Relaxed structures from a DFT study of CO adsorbed on β-Si3N4(0001) with 6.0 OH and 6.0 NH per nm²

They can include metastable forms and reference structures, such as a clean host or a free molecule. Learned potentials proposed many of the starting structures, and made any amorphous part.

A slab (CH36N60O10Si45), relaxed in r2SCAN+rVV10 with the first 60 atoms held:
152
Lattice="13.1581 0 0 -6.5791 11.3953 0 0 0 25" pbc="T T F"
H 10.907 0.976 5
H 6.859 1.361 5
H 1.971 1.461 5
H 4.328 4.775 5
H 0.28 5.159 5
H 8.55 5.26 5
H -2.251 8.573 5
H 6.859 8.957 5
H 1.971 9.058 5
H 4.546 1.866 5.36
H -0.657 2.727 5.36
H 9.268 3.005 5.359
H -2.033 5.664 5.36
H 5.922 6.525 5.36
H 2.689 6.803 5.359
H 4.546 9.463 5.36
H -0.657 10.323 5.36
H -3.89 10.602 5.359
N 8.772 0 6.197
Si 10.487 0.212 6.197
Si 7.731 1.379 6.197
Si 1.52 2.207 6.197
N -0.203 2.392 6.197
N 4.609 2.426 6.197
N 8.752 2.779 6.197
N 2.193 3.798 6.197
Si 3.908 4.011 6.197
Si 1.152 5.177 6.197
Si 8.099 6.006 6.197
N -1.97 6.225 6.197
N 6.376 6.191 6.197
N 2.173 6.577 6.197
N -4.386 7.597 6.197
Si -2.672 7.809 6.197
Si 7.731 8.975 6.197
Si 1.52 9.804 6.197
N -0.203 9.989 6.197
N 4.609 10.023 6.197
N -4.406 10.375 6.197
N 4.386 0 7.649
N 10.985 1.02 7.649
N 1.97 1.372 7.649
N 6.782 1.406 7.649
Si 5.059 1.591 7.649
Si -1.152 2.42 7.649
Si 9.251 3.586 7.649
N -2.193 3.799 7.649
N 4.406 4.818 7.649
N 0.203 5.205 7.649
N 8.549 5.171 7.649
Si -1.52 5.389 7.649
Si 5.427 6.218 7.649
Si 2.672 7.384 7.649
N 4.386 7.597 7.649
N -2.173 8.617 7.649
N 1.97 8.969 7.649
N 6.782 9.003 7.649
Si 5.059 9.188 7.649
Si -1.152 10.017 7.649
Si -3.908 11.183 7.649
N 8.772 0 9.12
Si 10.493 0.198 9.098
Si 7.74 1.391 9.098
Si 1.505 2.209 9.098
N -0.221 2.397 9.1
N 4.614 2.409 9.101
N 8.767 2.791 9.1
N 2.192 3.798 9.117
Si 3.912 3.997 9.099
Si 1.161 5.189 9.097
Si 8.084 6.008 9.097
N -1.966 6.207 9.1
N 6.358 6.194 9.099
N 2.186 6.589 9.1
N -4.386 7.598 9.12
Si -2.666 7.796 9.098
Si 7.74 8.988 9.099
Si 1.505 9.806 9.098
N -0.221 9.995 9.1
N 4.613 10.005 9.101
N -4.392 10.388 9.1
N 10.996 0.994 10.55
N 1.944 1.375 10.547
N 6.8 1.429 10.55
N 0.219 5.226 10.547
N 8.53 5.176 10.546
N -2.163 8.593 10.55
N 1.943 8.973 10.549
Si 5.08 1.591 10.566
Si -1.163 2.404 10.564
Si 9.246 3.604 10.563
N 4.411 4.795 10.55
Si -1.501 5.386 10.564
Si 5.416 6.201 10.564
Si 2.665 7.402 10.564
N 6.799 9.025 10.55
Si 5.078 9.182 10.565
Si -1.164 10.003 10.565
Si -3.913 11.201 10.564
N 4.387 0.003 10.666
N -2.191 3.798 10.664
N 4.386 7.595 10.664
Si 10.471 0.222 12.017
Si 7.732 1.359 12.016
Si 1.539 2.217 12.014
N -0.166 2.415 11.97
N 4.575 2.452 11.975
N 8.758 2.735 11.969
Si 3.891 4.026 12.019
Si 1.151 5.156 12.014
Si 8.117 6.014 12.011
N -2.008 6.245 11.97
N 6.42 6.205 11.955
N 2.173 6.533 11.97
Si -2.688 7.82 12.017
Si 7.73 8.953 12.018
Si 1.538 9.814 12.016
N -0.165 10.015 11.97
N 4.569 10.041 11.971
N -4.401 10.328 11.968
N 8.773 0 12.142
N 2.192 3.798 12.132
N -4.385 7.596 12.148
H 4.106 1.833 12.636
H 9.528 2.642 12.631
H -0.47 3.127 12.634
H -2.473 5.624 12.633
H 2.941 6.443 12.635
H 4.105 9.42 12.634
H -3.633 10.238 12.632
H -0.47 10.727 12.634
H 6.081 6.845 12.671
H 6.024 1.955 13.245
H 8.453 4.238 13.245
H 1.875 0.443 13.253
O 10.924 1.092 13.321
O 6.752 1.318 13.32
O 2.07 1.391 13.317
H 11.842 1.399 13.254
O 4.29 4.891 13.343
O 0.172 5.109 13.319
O 8.65 5.186 13.316
H -0.551 5.753 13.256
H 1.871 8.038 13.254
O -2.234 8.689 13.322
O 6.756 8.927 13.327
H -1.315 8.995 13.255
O 2.065 8.987 13.32
H 6.026 9.562 13.251
H 5.212 5.16 13.437
C 6.542 6.501 15.264
O 7.165 6.897 16.112

A slab (CH36N60O10Si45), relaxed in r2SCAN+rVV10 with the first 60 atoms held:
152
Lattice="13.1581 0 0 -6.5791 11.3953 0 0 0 25" pbc="T T F"
H 10.907 0.976 5
H 6.859 1.361 5
H 1.971 1.461 5
H 4.328 4.775 5
H 0.28 5.159 5
H 8.55 5.26 5
H -2.251 8.573 5
H 6.859 8.957 5
H 1.971 9.058 5
H 4.546 1.866 5.36
H -0.657 2.727 5.36
H 9.268 3.005 5.359
H -2.033 5.664 5.36
H 5.922 6.525 5.36
H 2.689 6.803 5.359
H 4.546 9.463 5.36
H -0.657 10.323 5.36
H -3.89 10.602 5.359
N 8.772 0 6.197
Si 10.487 0.212 6.197
Si 7.731 1.379 6.197
Si 1.52 2.207 6.197
N -0.203 2.392 6.197
N 4.609 2.426 6.197
N 8.752 2.779 6.197
N 2.193 3.798 6.197
Si 3.908 4.011 6.197
Si 1.152 5.177 6.197
Si 8.099 6.006 6.197
N -1.97 6.225 6.197
N 6.376 6.191 6.197
N 2.173 6.577 6.197
N -4.386 7.597 6.197
Si -2.672 7.809 6.197
Si 7.731 8.975 6.197
Si 1.52 9.804 6.197
N -0.203 9.989 6.197
N 4.609 10.023 6.197
N -4.406 10.375 6.197
N 4.386 0 7.649
N 10.985 1.02 7.649
N 1.97 1.372 7.649
N 6.782 1.406 7.649
Si 5.059 1.591 7.649
Si -1.152 2.42 7.649
Si 9.251 3.586 7.649
N -2.193 3.799 7.649
N 4.406 4.818 7.649
N 0.203 5.205 7.649
N 8.549 5.171 7.649
Si -1.52 5.389 7.649
Si 5.427 6.218 7.649
Si 2.672 7.384 7.649
N 4.386 7.597 7.649
N -2.173 8.617 7.649
N 1.97 8.969 7.649
N 6.782 9.003 7.649
Si 5.059 9.188 7.649
Si -1.152 10.017 7.649
Si -3.908 11.183 7.649
N 8.772 0 9.119
Si 10.492 0.198 9.098
Si 7.74 1.391 9.098
Si 1.505 2.209 9.098
N -0.221 2.397 9.099
N 4.614 2.408 9.101
N 8.765 2.791 9.099
N 2.193 3.798 9.119
Si 3.914 3.996 9.099
Si 1.161 5.189 9.098
Si 8.083 6.008 9.098
N -1.966 6.207 9.099
N 6.357 6.196 9.1
N 2.187 6.59 9.1
N -4.386 7.597 9.119
Si -2.666 7.796 9.098
Si 7.74 8.988 9.098
Si 1.504 9.806 9.098
N -0.221 9.994 9.101
N 4.614 10.005 9.1
N -4.393 10.389 9.101
N 10.996 0.994 10.548
N 0.221 5.227 10.548
N 8.521 5.174 10.548
N 1.941 1.376 10.55
N 6.8 1.43 10.55
Si 5.079 1.587 10.565
Si -1.166 2.405 10.561
Si 9.245 3.606 10.561
N 4.416 4.791 10.551
Si -1.5 5.385 10.561
Si 5.414 6.203 10.565
Si 2.665 7.404 10.565
N -2.162 8.59 10.551
N 1.941 8.973 10.551
N 6.8 9.026 10.551
Si 5.079 9.184 10.565
Si -1.165 10.002 10.565
Si -3.914 11.202 10.565
N 4.386 0 10.661
N -2.193 3.798 10.658
N 4.386 7.597 10.664
Si 10.47 0.222 12.016
Si 7.735 1.362 12.016
Si 1.532 2.219 12.016
N -0.17 2.423 11.967
N 4.566 2.441 11.972
N 8.763 2.735 11.966
Si 3.89 4.018 12.018
Si 1.151 5.158 12.016
Si 8.115 6.015 12.016
N -2.013 6.238 11.967
N 6.412 6.216 11.97
N 2.177 6.533 11.97
Si -2.688 7.814 12.016
Si 7.733 8.956 12.018
Si 1.535 9.816 12.018
N -0.169 10.018 11.972
N 4.569 10.042 11.97
N -4.398 10.331 11.972
N 8.773 0.001 12.142
N 2.192 3.799 12.142
N -4.386 7.596 12.142
H 4.107 1.818 12.636
H 9.531 2.646 12.631
H -0.478 3.133 12.632
H -2.474 5.617 12.632
H 2.946 6.442 12.635
H 6.106 6.926 12.635
H 4.106 9.422 12.635
H -3.628 10.245 12.636
H -0.48 10.727 12.637
H 1.87 0.441 13.248
H 6.026 1.958 13.249
H -1.318 8.995 13.25
O 10.924 1.091 13.32
O 6.764 1.332 13.325
O 2.044 1.393 13.324
H 11.843 1.398 13.256
H 8.447 4.239 13.256
O 4.343 4.887 13.322
O 0.172 5.117 13.32
H 5.262 5.193 13.258
O 8.641 5.187 13.32
H -0.553 5.759 13.256
H 1.866 8.04 13.258
O -2.229 8.67 13.325
O 6.754 8.915 13.322
O 2.06 8.989 13.322
H 6.03 9.557 13.258
O -2.193 11.394 14.602
C 4.375 0.003 15.73
